Relaxed structures from a DFT study of Zn on Al's site in ScAl7N8 (Cm)

They can include metastable forms and reference structures, such as a clean host or a free molecule. Learned potentials proposed many of the starting structures, and made any amorphous part.

A periodic cell (Al27N32Sc4Zn, charge +3, atomic moments summing to 1.4 μB), relaxed in r2SCAN:
64
Lattice="-5.0116 6.3218 5.4805 5.0116 6.3218 -5.4805 -5.0257 6.3218 -5.484" pbc="T T T"
Al -0.006 11.001 -8.193
N -0.668 9.448 -7.413
Al -2.545 9.482 -7.334
Al -3.246 15.815 -7.279
N -0.653 12.445 -7.157
Al -2.554 12.557 -7.221
N -2.951 6.332 -5.468
Al 0.012 6.297 -5.455
N 1.937 6.334 -5.467
Al -4.996 9.506 -5.489
N -3.051 9.513 -5.456
Sc -0.061 9.514 -5.486
N 1.996 9.535 -5.488
N -3.05 12.661 -5.422
N -3.063 15.813 -5.439
Al -5.028 15.816 -5.312
N -5.719 8.029 -4.661
Al -2.47 7.921 -4.632
Al 2.45 7.949 -4.619
N -0.614 7.801 -4.5
Al -2.459 11.105 -4.549
N -0.605 11.185 -4.473
Al -2.48 14.223 -4.524
N -5.628 14.297 -4.469
N -5.65 17.327 -4.461
N -5.614 10.942 -4.432
Zn -5.633 7.562 -2.879
Al -4.795 11.32 -2.88
Al -0.009 4.724 -2.78
Al 0 7.812 -2.779
Al 0.012 11.204 -2.764
N 1.877 4.747 -2.708
N -3.111 4.754 -2.74
N 1.961 7.871 -2.716
N -2.98 11.108 -2.692
Al -4.989 14.254 -2.722
N -3.089 14.271 -2.72
N -3.01 8.072 -2.641
N -4.165 8.642 -2.23
N -0.681 6.31 -1.984
N -0.627 12.707 -1.936
Al -2.465 3.19 -1.819
N -0.558 3.194 -1.826
Al -2.529 6.25 -1.784
N -0.341 9.5 -1.795
N -5.547 12.614 -1.816
Al -7.472 12.652 -1.822
Al -2.484 12.737 -1.806
Al -2.267 9.66 -1.706
Sc -4.997 9.44 -0.17
N -3.024 6.333 0.037
Sc -0.089 6.322 -0.023
N -2.925 9.515 0.031
Al -4.976 6.322 0.062
N -5.581 7.877 0.941
Al -7.474 11.081 0.94
N -5.585 11.072 0.909
Al -2.485 4.717 0.976
Al -2.482 7.929 0.981
Al -2.508 11.093 0.988
Al -4.991 7.945 2.739
N -3.092 4.771 2.774
N -3.092 7.887 2.772
Sc -5.012 6.325 5.473

A periodic cell (Al27N32Sc4Zn, atomic moments summing to 0.8 μB), relaxed in r2SCAN:
64
Lattice="-5.0116 6.3218 5.4805 5.0116 6.3218 -5.4805 -5.0257 6.3218 -5.484" pbc="T T T"
Al 0.02 11.024 -8.209
N -0.642 9.457 -7.435
Al -2.577 15.81 -7.36
Al -2.521 9.481 -7.333
Al -2.452 12.623 -7.314
N -0.565 12.529 -7.245
N -2.966 6.335 -5.482
Al 0.027 6.316 -5.464
N 1.976 6.314 -5.474
Al -4.987 9.519 -5.477
N -3.037 9.489 -5.473
Sc -0.036 9.501 -5.492
N 2.033 9.506 -5.493
N -2.961 12.65 -5.48
Al -4.98 15.814 -5.457
N -3.018 15.81 -5.479
Sc -5.047 6.351 -5.438
Al 2.49 7.93 -4.552
N -0.573 7.809 -4.516
Al -2.46 7.898 -4.534
N -5.678 8.063 -4.542
N -5.613 10.994 -4.513
Al -2.47 11.084 -4.539
N -0.595 11.161 -4.465
Al -2.469 14.211 -4.541
N -5.603 14.327 -4.504
N -5.606 17.291 -4.495
Al 0.027 4.747 -2.758
Al -4.972 11.091 -2.774
N -3.08 4.729 -2.735
N 1.927 4.742 -2.739
Zn -4.958 7.867 -2.713
N -2.946 7.931 -2.715
Al 0.005 7.879 -2.74
N 1.922 7.875 -2.731
N -3.073 11.056 -2.724
Al 0.03 11.1 -2.72
Al -4.987 14.237 -2.746
N -3.078 14.239 -2.73
N -0.616 6.3 -1.953
N -5.706 9.568 -1.988
Al -2.503 6.324 -1.85
N -0.619 12.658 -1.909
Al -2.448 3.168 -1.83
N -0.532 3.162 -1.835
Al -2.406 9.493 -1.827
N -0.489 9.497 -1.817
N -5.549 12.648 -1.83
Al -7.47 12.654 -1.827
Al -2.503 12.651 -1.841
Al -4.983 6.303 0.027
N -3.029 6.333 0.008
Sc -0.006 6.338 -0.024
Sc -5.024 9.454 -0.047
N -2.955 9.487 -0.013
Al -2.473 4.743 0.93
Al -2.462 7.923 0.934
Al -2.468 11.046 0.939
Al -7.479 11.088 0.937
N -5.595 7.807 0.984
N -5.593 11.13 0.955
N -3.082 4.779 2.742
Al -4.983 7.887 2.747
N -3.077 7.892 2.746

A periodic cell (Al27N32Sc4Zn, charge +2, atomic moments summing to 0.7 μB), relaxed in r2SCAN:
64
Lattice="-5.0116 6.3218 5.4805 5.0116 6.3218 -5.4805 -5.0257 6.3218 -5.484" pbc="T T T"
Al 0.033 10.962 -8.208
N -0.628 9.422 -7.407
Al -2.712 15.736 -7.4
Al -2.507 9.447 -7.328
Al -2.476 12.572 -7.287
N -0.595 12.434 -7.196
N -3.036 6.336 -5.456
Sc -0.015 9.518 -5.478
N 2.078 9.49 -5.45
Al -4.945 9.677 -5.463
N -2.932 12.64 -5.453
Al -4.959 15.846 -5.452
N -2.956 15.796 -5.514
N 2.054 6.348 -5.431
Sc -5.12 6.488 -5.353
N -3.036 9.48 -5.447
Al -2.415 7.885 -4.558
N -5.602 11.152 -4.59
N -0.536 7.788 -4.545
Al -2.452 11.086 -4.515
Al -2.443 14.2 -4.526
N -5.621 14.386 -4.492
N -5.58 17.355 -4.517
Al 2.348 7.94 -4.436
N -0.586 11.16 -4.413
N -5.795 8.565 -3.96
Al -4.947 11.129 -2.887
Al 0.047 4.689 -2.767
N -3.068 4.682 -2.733
N 1.94 4.698 -2.735
Al -0.063 7.834 -2.742
N 1.824 7.799 -2.67
N -2.848 7.889 -2.72
N -5.809 9.3 -2.693
N -3.078 11.038 -2.699
Al 0.041 11.093 -2.676
Al -4.99 14.208 -2.739
N -3.069 14.212 -2.721
Zn -4.705 7.555 -2.523
N -0.603 6.234 -1.977
Al -2.435 3.127 -1.812
N -0.518 3.115 -1.77
Al -2.445 6.247 -1.83
Al -2.389 9.486 -1.813
N -0.48 9.476 -1.802
Al -7.484 12.627 -1.806
N -5.546 12.566 -1.816
Al -2.483 12.643 -1.823
N -0.585 12.657 -1.838
Sc -5.108 9.447 -0.187
Sc 0.04 6.457 -0.071
N -3.046 6.336 -0.002
N -3.03 9.491 -0.03
Al -4.944 12.607 0.011
Al -4.982 6.29 0.079
Al -2.46 4.786 0.928
Al -2.487 7.93 0.933
Al -2.47 11.022 0.945
Al -7.482 11.08 0.934
N -5.573 11.076 0.922
N -5.558 7.858 0.975
N -3.06 4.746 2.748
Al -4.95 7.882 2.761
N -3.059 7.861 2.758

A periodic cell (Al27N32Sc4Zn, charge -3), relaxed in r2SCAN:
64
Lattice="-5.0116 6.3218 5.4805 5.0116 6.3218 -5.4805 -5.0257 6.3218 -5.484" pbc="T T T"
Al -0.005 10.996 -8.248
N -0.641 9.463 -7.368
Al -2.517 9.482 -7.315
N -0.561 12.513 -7.288
Al -2.435 12.651 -7.327
N -2.936 6.342 -5.473
Al -4.998 9.507 -5.477
N -3.029 9.479 -5.463
N 2.059 9.503 -5.509
N -2.903 12.609 -5.493
Al -0.012 12.628 -5.493
N -2.927 15.86 -5.461
Al 0.043 6.342 -5.412
Sc -0.007 9.474 -5.431
N -5.618 7.982 -4.666
Al 2.574 7.919 -4.582
Al -2.495 14.212 -4.592
Al -2.423 7.891 -4.504
N -5.606 10.999 -4.53
Al -2.477 11.077 -4.544
N -0.597 11.165 -4.501
N -5.595 17.19 -4.537
N -0.533 7.815 -4.409
N -5.738 14.302 -4.358
Al 0.034 4.742 -2.757
Zn -4.983 7.909 -2.767
N 2.011 7.894 -2.79
Al -5.018 11.085 -2.776
N -3.122 11.085 -2.75
Al 0.011 11.146 -2.761
N -3.11 4.718 -2.748
N 1.941 4.736 -2.745
N -2.962 7.925 -2.72
Al -5.018 14.238 -2.703
N -3.098 14.247 -2.745
Al 0.074 7.909 -2.474
N -0.692 6.213 -1.984
N -0.538 3.165 -1.859
Al -2.532 6.316 -1.858
Al -7.533 9.488 -1.864
N -5.689 9.596 -1.95
N -0.611 9.66 -1.898
Al -2.522 12.65 -1.861
N -0.649 12.683 -1.948
Al -2.449 3.177 -1.849
Al -2.468 9.515 -1.848
Al -7.458 12.657 -1.818
N -5.548 12.661 -1.783
Sc 0.029 6.496 -0.1
Al 0.085 9.229 -0.122
Sc -5.098 9.484 -0.052
N -3.077 6.325 0.001
N -3.011 9.472 -0.022
N -3.024 12.625 -0.006
Sc 0.001 12.586 -0.004
Al -2.441 4.753 0.919
Al -2.443 11.005 0.914
Al -7.453 11.103 0.947
N -5.612 7.793 0.974
Al -2.528 7.914 0.953
N -5.574 11.167 0.978
N -3.088 4.791 2.736
Al -5.013 7.899 2.737
N -3.121 7.895 2.783

A periodic cell (Al55N64Sc8Zn, charge -1), relaxed in r2SCAN:
128
Lattice="-10.0372 -6.3218 -0.0035 10.0372 -6.3218 0.0035 0.0141 -6.3218 10.9645" pbc="T T T"
Sc -5.027 -9.464 -0.002
N -2.944 -9.481 0.004
Al 0.037 -9.492 0.027
N 1.976 -9.485 0.01
Zn -4.939 -6.322 0.004
N -2.821 -6.322 0.016
N 2.034 -6.322 0.003
Al 5.042 -6.322 0.029
N 6.999 -6.322 0.019
Sc -5.026 -3.18 -0.002
N -2.944 -3.163 0.004
Al 0.037 -3.151 0.027
N 1.976 -3.159 0.01
Al 2.557 -11.079 0.949
Al -2.469 -11.048 0.943
Al -7.481 -7.886 0.946
Al -2.438 -7.919 0.95
Al 2.542 -7.889 0.938
Al 7.568 -7.917 0.947
Al 2.542 -4.754 0.939
Al -2.439 -4.725 0.95
N -0.586 -10.977 0.991
N -0.552 -8.02 1.005
N -5.637 -7.89 1.049
N 4.429 -7.808 0.984
N -5.637 -4.754 1.049
N 4.429 -4.835 0.984
N -0.552 -4.623 1.005
N -0.586 -1.666 0.991
Al -10.009 -7.918 2.747
Al 5.041 -7.89 2.745
Al 5.041 -4.754 2.745
N -3.083 -11.076 2.755
N 1.928 -11.052 2.767
Al 0.028 -11.047 2.751
N -8.109 -7.914 2.763
Al -4.986 -7.886 2.754
N -3.072 -7.888 2.76
Al 0.044 -7.927 2.756
N 1.949 -7.919 2.762
N 6.954 -7.89 2.759
Al -4.986 -4.758 2.753
N -3.072 -4.756 2.76
Al 0.044 -4.717 2.756
N 1.949 -4.725 2.763
N 4.399 -6.322 3.546
Al 2.511 -12.644 3.643
Al -2.51 -9.481 3.641
N -0.628 -9.486 3.551
Al 7.527 -9.484 3.644
N -5.642 -6.322 3.56
Al 2.517 -6.322 3.642
N -0.627 -3.158 3.551
Al -2.442 -12.644 3.656
N -0.527 -12.644 3.665
Al -7.449 -9.477 3.654
N -5.533 -9.485 3.677
Al 2.589 -9.488 3.658
N 4.504 -9.48 3.68
Al -2.432 -6.322 3.653
N -0.511 -6.322 3.665
N -2.95 -12.643 5.481
Al 0.039 -12.643 5.509
N 1.992 -12.643 5.503
Sc 5.025 -12.643 5.489
N -7.966 -9.481 5.478
Al -4.976 -9.476 5.509
N -3.022 -9.479 5.499
Sc 0.002 -9.481 5.482
N 2.071 -9.484 5.481
Al 5.061 -9.489 5.513
N 7.015 -9.486 5.503
Sc 10.039 -9.484 5.485
N -2.941 -6.322 5.48
Al 0.042 -6.322 5.514
N 1.996 -6.322 5.5
Sc 5.012 -6.322 5.486
Al -2.461 -14.21 6.428
Al 2.559 -14.24 6.429
Al -2.46 -11.077 6.428
Al 7.575 -11.08 6.435
Al -7.475 -11.045 6.427
Al 2.559 -11.046 6.429
Al -2.463 -7.885 6.431
Al 2.562 -7.92 6.431
N -0.577 -14.132 6.465
N -0.577 -11.155 6.465
N -5.595 -10.956 6.451
N 4.442 -10.973 6.476
N -5.595 -7.992 6.472
N 4.443 -8.009 6.454
N -0.58 -7.807 6.472
N -0.58 -4.836 6.472
N -3.067 -14.238 8.234
Al 0.047 -14.209 8.223
N 1.952 -14.213 8.238
N -8.101 -11.075 8.23
Al -4.984 -11.051 8.215
Al 0.047 -11.078 8.223
N 1.952 -11.074 8.237
N -3.067 -11.05 8.234
Al 5.051 -11.04 8.239
N 6.963 -11.045 8.246
Al -4.986 -7.925 8.235
N -3.074 -7.92 8.242
Al 0.037 -7.882 8.231
N 1.936 -7.89 8.234
Al 5.053 -7.914 8.219
Al 0.037 -4.761 8.231
N -5.561 -12.643 9.008
N -0.591 -12.643 8.997
N -5.642 -9.489 9.018
N 4.395 -9.476 9.021
N -0.628 -6.322 9.027
Al -2.431 -15.797 9.145
N -0.514 -15.805 9.141
Al 2.516 -15.812 9.124
Al -7.434 -12.644 9.132
Al -2.479 -12.644 9.121
N 4.496 -12.643 9.145
Al 7.527 -12.644 9.128
Al -2.431 -9.49 9.145
N -0.515 -9.482 9.141
Al 2.516 -9.476 9.124
Al 2.574 -12.644 9.151
N -7.966 -12.644 10.958
Sc -0.054 -12.644 10.963
Sc 0.01 -6.322 10.96

A periodic cell (Al55N64Sc8Zn, charge +1), relaxed in r2SCAN:
128
Lattice="-10.0372 -6.3218 -0.0035 10.0372 -6.3218 0.0035 0.0141 -6.3218 10.9645" pbc="T T T"
Al 0.056 -9.503 0.038
N -3.052 -9.437 0.016
N 2.06 -6.322 0.017
Al 5.054 -6.322 0.016
N 7.011 -6.322 0.017
N -3.052 -3.206 0.016
Al 0.056 -3.14 0.038
N 2.057 -9.547 0.051
Sc -5.128 -9.267 0.086
Sc -5.128 -3.377 0.086
N 2.057 -3.097 0.052
Al -2.523 -11.02 0.943
Al 2.563 -7.895 0.946
N 4.465 -7.879 0.94
Al 7.514 -7.945 0.947
N 4.465 -4.765 0.939
Al 2.563 -4.749 0.946
Al 2.405 -11.199 0.972
N -0.626 -10.951 0.999
N -0.533 -8.025 0.999
Al -2.408 -7.919 0.953
Al -7.633 -7.766 0.969
Al -2.408 -4.725 0.953
N -0.533 -4.618 0.999
N -0.626 -1.692 0.999
N -5.739 -7.192 1.147
N -5.739 -5.451 1.147
Al -4.993 -11.065 2.722
N -3.089 -7.868 2.747
Al 5.044 -7.901 2.726
N -3.088 -4.776 2.746
N -3.095 -11.067 2.758
N 1.894 -11.078 2.783
Al -0.02 -11.049 2.764
N -8.143 -7.887 2.78
Al 0.055 -7.927 2.756
N 1.959 -7.926 2.757
N 6.942 -7.898 2.762
Al 10.017 -7.916 2.768
Al 0.054 -4.717 2.756
N 1.959 -4.718 2.757
Al -4.976 -7.774 2.86
Al -4.976 -4.87 2.86
N 4.393 -6.322 3.504
Al -7.472 -9.462 3.646
Al -2.522 -9.475 3.642
N -0.643 -9.472 3.551
Al 2.566 -9.504 3.649
N 4.486 -9.532 3.603
Al 7.516 -9.491 3.645
N -5.551 -9.434 3.6
Al 2.51 -6.322 3.636
N -0.643 -3.171 3.55
Al -2.466 -12.644 3.657
N -0.555 -12.643 3.68
Al 2.472 -12.643 3.723
N -5.672 -6.322 3.749
Al -2.413 -6.322 3.674
N -0.504 -6.322 3.658
N -2.967 -12.644 5.479
Al 0.01 -12.643 5.535
N -7.964 -9.472 5.467
Al -4.991 -9.461 5.493
N -3.045 -9.473 5.488
Sc 0.001 -9.485 5.477
N 2.073 -9.494 5.471
Al 5.046 -9.504 5.497
N 6.992 -9.492 5.491
Sc 10.038 -9.48 5.48
N -2.929 -6.322 5.492
Al 0.039 -6.322 5.516
N 1.996 -6.322 5.491
Sc 4.997 -6.322 5.461
N 1.956 -12.643 5.556
Sc 5.046 -12.643 5.634
Al -2.472 -14.216 6.414
Al 2.551 -14.245 6.45
Al -2.472 -11.071 6.414
Al 7.582 -11.068 6.437
Al -7.486 -11.042 6.41
N -5.603 -10.947 6.422
N 4.434 -8.018 6.426
Al -2.456 -7.897 6.434
Al 2.551 -7.924 6.414
N -0.59 -14.145 6.476
N -0.59 -11.142 6.476
Al 2.55 -11.041 6.451
N 4.427 -10.939 6.526
N -5.61 -8.025 6.522
N -0.578 -7.816 6.466
N -0.577 -4.827 6.466
N -3.068 -14.232 8.227
Al 0.058 -14.226 8.227
N -8.109 -11.062 8.216
N -3.068 -11.056 8.227
Al 0.058 -11.061 8.227
Al -4.978 -11.045 8.172
N 6.955 -11.035 8.248
N -3.083 -7.931 8.245
Al 0.023 -7.89 8.227
N 1.929 -7.904 8.22
Al 5.059 -7.921 8.176
Al 0.023 -4.753 8.227
N 1.963 -14.234 8.267
N 1.963 -11.054 8.268
Al 5.052 -11.02 8.285
Al -4.985 -7.946 8.281
N -5.611 -12.644 8.931
N -0.544 -12.644 8.985
N -0.653 -6.322 8.987
Al 2.53 -15.832 9.13
Al -7.497 -12.644 9.098
Al -2.405 -12.644 9.061
Al 7.508 -12.644 9.106
N -5.606 -9.524 9.103
Al 2.531 -9.456 9.131
N 4.431 -9.443 9.107
Al -2.457 -15.79 9.158
N -0.522 -15.805 9.171
Al 2.581 -12.644 9.154
N 4.502 -12.644 9.151
Al -2.457 -9.497 9.158
N -0.522 -9.482 9.172
Zn -4.664 -12.644 10.62
N -8.129 -12.644 10.891
N -2.729 -12.644 10.946
Sc 9.885 -12.643 10.946
Sc -0.036 -12.644 10.957

A periodic cell (Al55N64Sc8Zn, atomic moments summing to 0.8 μB), relaxed in r2SCAN:
128
Lattice="-10.0372 -6.3218 -0.0035 10.0372 -6.3218 0.0035 0.0141 -6.3218 10.9645" pbc="T T T"
N -2.969 -9.471 -0.001
Al 0.038 -9.49 0.028
N 1.993 -9.495 0.016
Sc -5.041 -9.426 0
N -2.841 -6.323 0.006
N 2.051 -6.322 0.001
Al 5.052 -6.322 0.024
N 7.008 -6.322 0.015
Sc -5.043 -3.221 0.001
N -2.97 -3.173 -0.001
Al 0.037 -3.154 0.028
N 1.993 -3.149 0.016
Al -2.482 -11.04 0.942
Al -2.433 -7.916 0.946
Al 2.548 -7.888 0.938
Al 7.555 -7.926 0.945
Al 2.549 -4.756 0.939
Al -2.434 -4.729 0.946
Al 2.495 -11.099 0.958
N -0.593 -10.969 0.99
N -0.554 -8.016 0.998
Al -7.542 -7.866 0.954
N 4.441 -7.83 0.97
N 4.442 -4.815 0.969
N -0.554 -4.628 0.997
N -0.593 -1.674 0.989
N -5.665 -7.785 1.065
N -5.666 -4.861 1.065
Al -4.988 -11.076 2.735
Al 5.049 -7.89 2.739
N -3.082 -11.075 2.755
N 1.916 -11.055 2.77
Al 0.013 -11.048 2.754
N -8.121 -7.91 2.767
Al -4.972 -7.867 2.79
N -3.072 -7.883 2.757
Al 0.047 -7.927 2.751
N 1.954 -7.92 2.757
N 6.955 -7.891 2.758
Al -4.972 -4.775 2.791
N -3.072 -4.761 2.756
Al 0.047 -4.716 2.751
N 1.954 -4.724 2.757
Al 0.013 -1.595 2.754
N -0.629 -9.481 3.547
N 4.399 -6.322 3.53
N -0.629 -3.162 3.547
Al -2.509 -9.481 3.64
Al 7.529 -9.485 3.644
N -5.649 -6.322 3.582
Al 2.516 -6.322 3.639
Al -2.448 -12.644 3.659
N -0.535 -12.643 3.666
Al 2.498 -12.643 3.656
Al -7.458 -9.476 3.653
N -5.538 -9.478 3.656
Al 2.58 -9.489 3.657
N 4.5 -9.488 3.659
Al -2.42 -6.322 3.659
N -0.503 -6.322 3.658
N -2.956 -12.643 5.481
Al 0.031 -12.643 5.513
N 1.984 -12.643 5.508
Sc 5.025 -12.643 5.512
N -7.967 -9.479 5.474
Al -4.977 -9.476 5.504
N -3.027 -9.48 5.494
Sc 0 -9.482 5.477
N 2.071 -9.486 5.478
Al 5.06 -9.489 5.507
N 7.01 -9.485 5.498
N -2.942 -6.322 5.48
Al 0.044 -6.322 5.51
N 1.998 -6.322 5.497
Sc 5.009 -6.321 5.477
Sc 0 -3.161 5.477
Al -2.461 -14.209 6.424
Al 2.558 -14.24 6.429
Al -2.461 -11.078 6.424
Al 7.581 -11.076 6.429
Al -7.477 -11.044 6.42
N -5.595 -10.955 6.446
Al 2.558 -11.047 6.429
N 4.442 -8.009 6.449
Al -2.457 -7.889 6.425
Al 2.56 -7.921 6.424
N -0.577 -14.134 6.467
N -0.577 -11.152 6.467
N 4.441 -10.965 6.478
N -5.596 -7.999 6.474
N -0.576 -7.808 6.466
N -0.576 -4.835 6.466
N -3.066 -14.239 8.232
Al 0.048 -14.21 8.223
N 1.955 -14.217 8.24
N -8.1 -11.072 8.227
Al -4.977 -11.053 8.204
Al 0.048 -11.077 8.224
N 1.955 -11.071 8.24
N -3.065 -11.049 8.233
Al 5.054 -11.04 8.239
N 6.961 -11.048 8.238
Al -4.983 -7.925 8.235
N -3.076 -7.918 8.234
Al 0.034 -7.886 8.226
N 1.937 -7.894 8.23
Al 5.06 -7.913 8.207
Al 0.034 -4.757 8.226
N -5.567 -12.644 9.012
N -0.585 -12.644 8.999
N -5.63 -9.492 9.03
N 4.407 -9.474 9.034
N -0.628 -6.322 9.012
Al -2.435 -15.801 9.138
N -0.514 -15.804 9.147
Al 2.519 -15.812 9.12
Al -7.448 -12.644 9.119
Al -2.467 -12.644 9.108
Al 2.582 -12.644 9.143
N 4.504 -12.644 9.144
Al 7.528 -12.644 9.118
Al -2.435 -9.486 9.139
N -0.514 -9.483 9.148
Al 2.518 -9.476 9.12
N -7.994 -12.644 10.945
Zn -4.879 -12.643 10.904
Sc -0.037 -12.644 10.959
Sc 10.007 -12.644 10.955

A periodic cell (Al27N32Sc4Zn, charge +1), relaxed in HSE06:
64
Lattice="-5.0116 6.3218 5.4805 5.0116 6.3218 -5.4805 -5.0257 6.3218 -5.484" pbc="T T T"
Al 0.027 11.045 -8.164
Al -2.501 9.471 -7.333
N -0.602 9.468 -7.344
Al -2.43 12.645 -7.293
N -0.535 12.645 -7.298
N -2.966 9.425 -5.455
N 1.97 9.425 -5.485
Al -4.959 9.463 -5.477
N -2.927 12.644 -5.468
Al -4.96 15.826 -5.478
N -2.966 15.864 -5.455
Sc -0.096 9.27 -5.417
Sc -5.003 12.645 -5.335
Al -2.429 11.055 -4.557
N -0.545 11.058 -4.568
Al -2.43 14.234 -4.558
Al -2.627 7.763 -4.523
Al 2.609 7.926 -4.524
N -5.551 8.014 -4.465
N -5.633 10.903 -4.537
N -5.634 14.386 -4.537
N -5.551 17.275 -4.466
N -0.714 5.47 -4.337
N -0.714 7.176 -4.337
Al -4.999 11.013 -2.795
N -3.079 11.045 -2.766
Al 0.054 11.057 -2.791
N -3.079 14.244 -2.765
Al -4.999 14.276 -2.795
N -3.084 4.745 -2.691
N 1.935 4.761 -2.723
Al -4.985 7.923 -2.683
N -3.084 7.9 -2.691
N 1.935 7.884 -2.723
Al 0.037 4.856 -2.616
Al 0.037 7.79 -2.616
N -5.597 12.645 -2.066
N -0.577 12.645 -2.065
N -0.529 3.182 -1.867
Al -7.513 9.496 -1.853
N -5.614 9.499 -1.864
N -0.53 9.464 -1.868
Al -7.497 12.645 -1.882
Al -2.433 12.644 -1.95
Al -2.469 3.152 -1.826
Al -2.513 6.323 -1.774
Al -2.47 9.493 -1.826
N -0.621 6.323 -1.733
Zn -4.666 12.644 -0.358
N -8.142 12.645 -0.094
Sc -0.181 12.645 -0.055
Al -4.987 6.323 0.022
N -3.052 6.323 0.048
N -3.043 9.543 -0.004
N -2.714 12.645 -0.04
Sc -5.108 9.696 0.064
Al -2.5 4.692 0.917
N -5.557 7.909 0.913
Al -2.5 7.954 0.917
Al -2.403 11.041 0.956
Al -7.639 11.205 0.957
N -3.071 4.725 2.729
Al -4.957 7.911 2.689
N -3.07 7.921 2.729

A periodic cell (Al27N32Sc4Zn, charge -1), relaxed in HSE06:
64
Lattice="-5.0116 6.3218 5.4805 5.0116 6.3218 -5.4805 -5.0257 6.3218 -5.484" pbc="T T T"
Al 0.02 11.036 -8.202
N -0.641 9.473 -7.416
Al -2.524 9.479 -7.326
Al -2.452 12.642 -7.309
N -0.537 12.642 -7.304
Al -2.523 15.806 -7.326
Zn 0.054 6.32 -5.473
N 2.181 6.32 -5.47
Al -4.989 9.477 -5.456
N -3.049 9.487 -5.474
Sc -0.016 9.451 -5.477
N 2.059 9.471 -5.478
Sc -5.029 12.642 -5.47
N -2.961 12.642 -5.482
Al -4.989 15.807 -5.455
N -3.049 15.798 -5.474
Al -2.49 7.882 -4.533
Al 2.572 7.912 -4.533
N -5.579 8.004 -4.478
N -5.61 10.963 -4.519
Al -2.467 11.07 -4.543
N -0.585 11.146 -4.512
Al -2.468 14.215 -4.543
N -5.61 14.321 -4.519
N -5.579 17.28 -4.478
N -0.643 7.894 -4.429
Al -5.004 11.048 -2.753
Al -5.004 14.236 -2.753
N -3.092 4.726 -2.703
Al 0.017 4.752 -2.724
N 1.935 4.755 -2.722
Al -4.992 7.926 -2.721
N -3.091 7.915 -2.703
Al 0.017 7.889 -2.725
N 1.936 7.886 -2.721
N -3.082 11.045 -2.732
Al 0.028 11.075 -2.75
N -3.082 14.238 -2.732
N -5.584 12.642 -1.959
N -0.607 12.642 -1.973
N -0.622 6.321 -1.911
N -5.652 9.49 -1.935
Al -2.494 12.641 -1.85
N -0.525 3.144 -1.809
Al -2.439 3.155 -1.822
Al -2.509 6.32 -1.835
Al -2.438 9.486 -1.821
N -0.524 9.497 -1.809
Al -7.464 12.642 -1.832
Al -4.989 6.32 0.024
N -3.035 6.32 0.021
Sc -5.028 9.512 0.003
N -2.953 9.491 0.003
N -8.018 12.642 -0.007
Sc -0.073 12.642 -0.008
Al -2.466 4.718 0.94
Al -2.466 7.922 0.941
Al -2.44 11.049 0.948
Al -7.502 11.081 0.948
N -5.597 7.817 0.968
N -5.654 11.069 1.052
N -3.083 4.744 2.746
Al -4.983 7.887 2.73
N -3.083 7.896 2.747

A periodic cell (Al27N32Sc4Zn, net moment 1 μB), relaxed in HSE06:
64
Lattice="-5.0116 6.3218 5.4805 5.0116 6.3218 -5.4805 -5.0257 6.3218 -5.484" pbc="T T T"
Al 0.017 11.042 -8.196
N -0.628 9.475 -7.399
Al -2.516 9.475 -7.328
Al -2.445 12.64 -7.302
N -0.537 12.641 -7.301
Sc -0.028 9.41 -5.475
Al -4.981 9.475 -5.46
N -3.026 9.473 -5.467
N 2.036 9.462 -5.48
N -2.959 12.641 -5.478
Al -4.98 15.807 -5.46
N -3.024 15.809 -5.469
Sc -5.029 12.642 -5.44
Al -2.551 7.854 -4.526
Al 2.582 7.915 -4.531
N -5.573 8.006 -4.481
N -5.615 10.948 -4.52
Al -2.457 11.071 -4.545
N -0.572 11.115 -4.529
Al -2.458 14.211 -4.546
N -5.615 14.335 -4.52
N -5.572 17.276 -4.481
N -0.662 7.766 -4.409
Al -5 11.04 -2.76
Al 0.033 11.074 -2.759
Al -4.999 14.242 -2.76
N -3.095 4.732 -2.7
Al 0.033 4.771 -2.675
N 1.938 4.753 -2.721
Al -4.994 7.918 -2.716
N -3.095 7.907 -2.7
Al 0.033 7.868 -2.674
N 1.938 7.884 -2.722
N -3.082 11.04 -2.741
N -3.081 14.243 -2.742
N -5.584 12.641 -1.969
N -0.606 12.641 -1.989
N -0.623 6.319 -1.877
N -5.639 9.485 -1.919
Al -2.488 12.641 -1.878
N -0.526 3.149 -1.824
Al -2.449 3.155 -1.824
Al -2.514 6.319 -1.818
Al -7.528 9.485 -1.849
Al -2.449 9.484 -1.824
N -0.527 9.489 -1.823
Al -7.471 12.641 -1.848
Zn -4.89 12.641 -0.078
Al -4.989 6.319 0.025
N -3.041 6.319 0.028
N -2.975 9.499 0.001
Sc -5.04 9.55 0.006
N -8.041 12.641 -0.026
N -2.816 12.641 -0.003
Sc -0.097 12.641 -0.02
Al -2.474 4.713 0.938
Al -2.474 7.925 0.938
N -5.583 7.845 0.951
Al -2.429 11.046 0.95
Al -7.562 11.106 0.954
N -5.672 11.195 1.071
N -3.082 4.738 2.745
Al -4.979 7.886 2.721
N -3.081 7.902 2.745
